Relaxed surfaces of CNb2S2K (P-3m1)

Miller indices refer to the conventional cell with roughly a = 3.4 Å, c = 10.3 Å. A slab's termination, or an adsorbate's site, needn't be the most stable one. Unless it was free, the lattice is the bulk crystal's, which may come from another functional.

A (01-12) slab (5 C, 5 K, 10 Nb and 10 S atoms), relaxed in r2SCAN:
30
Lattice="3.4217 0 0 0 11.6961 0 0 0 26.4264" pbc="T T F"
K 0 4.173 7.342
S 1.711 6.995 7.452
S 1.711 1.662 8.248
Nb 0 8.738 8.215
C 1.711 10.11 8.295
Nb 0 11.523 8.676
K 1.711 5.691 10.306
S 0 8.245 10.514
Nb 1.711 10.152 10.594
S 0 3.256 10.841
C 0 11.633 10.788
Nb 1.711 1.401 10.999
Nb 0 0.024 13.006
S 1.711 9.842 13.111
C 1.711 1.502 13.213
K 0 7.35 13.213
S 1.711 4.857 13.315
Nb 0 2.979 13.42
Nb 1.711 1.602 15.427
C 0 3.066 15.638
S 0 11.443 15.585
Nb 1.711 4.547 15.832
S 0 6.454 15.912
K 1.711 9.008 16.121
Nb 0 3.177 17.75
C 1.711 4.589 18.131
S 1.711 1.341 18.179
Nb 0 5.962 18.212
S 1.711 7.704 18.975
K 0 10.526 19.085

A (0001) slab (4 C, 4 K, 8 Nb and 8 S atoms), relaxed in r2SCAN:
24
Lattice="3.4217 0 0 0 5.9265 0 0 0 35.7268" pbc="T T F"
K 0 5.888 7.932
S 0 2.002 10.078
S 1.711 4.924 10.118
Nb 1.711 1.028 11.704
Nb 0 3.915 11.702
C 0 0.006 12.816
C 1.711 2.967 12.823
Nb 0 2.004 13.924
Nb 1.711 4.924 13.907
S 1.711 0.987 15.536
S 0 3.959 15.551
K 0 0.007 17.863
K 1.711 2.956 17.864
S 0 1.976 20.191
S 1.711 4.931 20.176
Nb 1.711 0.959 21.803
Nb 0 3.966 21.82
C 1.711 2.957 22.911
C 0 5.923 22.904
Nb 0 1.935 24.023
Nb 1.711 4.975 24.025
S 1.711 0.961 25.649
S 0 3.966 25.608
K 1.711 3.002 27.795

A (10-10) slab (5 C, 5 K, 10 Nb and 10 S atoms), relaxed in r2SCAN:
30
Lattice="3.4217 0 0 0 10.0834 0 0 0 31.364" pbc="T T F"
S 1.711 8.409 7.508
K 1.711 5.605 8.687
Nb 0 9.215 9.118
C 1.711 0.163 10.047
S 1.711 3.109 10.67
S 0 7.445 10.687
Nb 0 1.245 10.995
Nb 1.711 9.001 11.898
K 0 4.949 12.387
C 0 0.058 12.812
S 1.711 7.282 13.724
Nb 1.711 1.042 13.865
S 0 2.781 14.561
Nb 0 8.892 14.727
C 1.711 0 15.682
K 1.711 5.042 15.682
Nb 0 1.192 16.637
S 0 7.303 16.803
Nb 1.711 9.042 17.499
S 1.711 2.802 17.64
C 0 10.025 18.552
K 0 5.134 18.977
Nb 1.711 1.083 19.466
Nb 0 8.839 20.369
S 0 2.638 20.677
S 1.711 6.974 20.694
C 1.711 9.921 21.317
Nb 0 0.868 22.246
K 1.711 4.479 22.677
S 1.711 1.675 23.856

A (10-10) slab (7 C, 7 K, 14 Nb and 14 S atoms), relaxed in r2SCAN:
42
Lattice="3.4217 0 0 0 10.0834 0 0 0 37.2905" pbc="T T F"
S 1.711 8.437 7.531
K 1.711 5.62 8.696
Nb 0 9.223 9.151
C 1.711 0.165 10.086
S 1.711 3.118 10.676
S 0 7.448 10.708
Nb 0 1.255 11.023
Nb 1.711 9.001 11.933
K 0 4.943 12.389
C 0 0.072 12.832
S 1.711 7.272 13.727
Nb 1.711 1.05 13.891
S 0 2.775 14.596
Nb 0 8.896 14.732
K 1.711 5.012 15.645
C 1.711 10.063 15.693
Nb 0 1.111 16.653
S 0 7.33 16.705
S 1.711 2.712 17.65
Nb 1.711 8.982 17.622
C 0 0 18.645
K 0 5.042 18.645
S 1.711 7.372 19.641
Nb 1.711 1.101 19.669
S 0 2.753 20.586
Nb 0 8.972 20.638
C 1.711 0.02 21.597
K 1.711 5.071 21.646
Nb 0 1.188 22.559
S 0 7.309 22.695
Nb 1.711 9.033 23.399
S 1.711 2.812 23.564
C 0 10.011 24.459
K 0 5.14 24.901
Nb 1.711 1.082 25.358
Nb 0 8.829 26.267
S 0 2.635 26.582
S 1.711 6.966 26.614
C 1.711 9.918 27.204
Nb 0 0.861 28.14
K 1.711 4.463 28.595
S 1.711 1.647 29.759
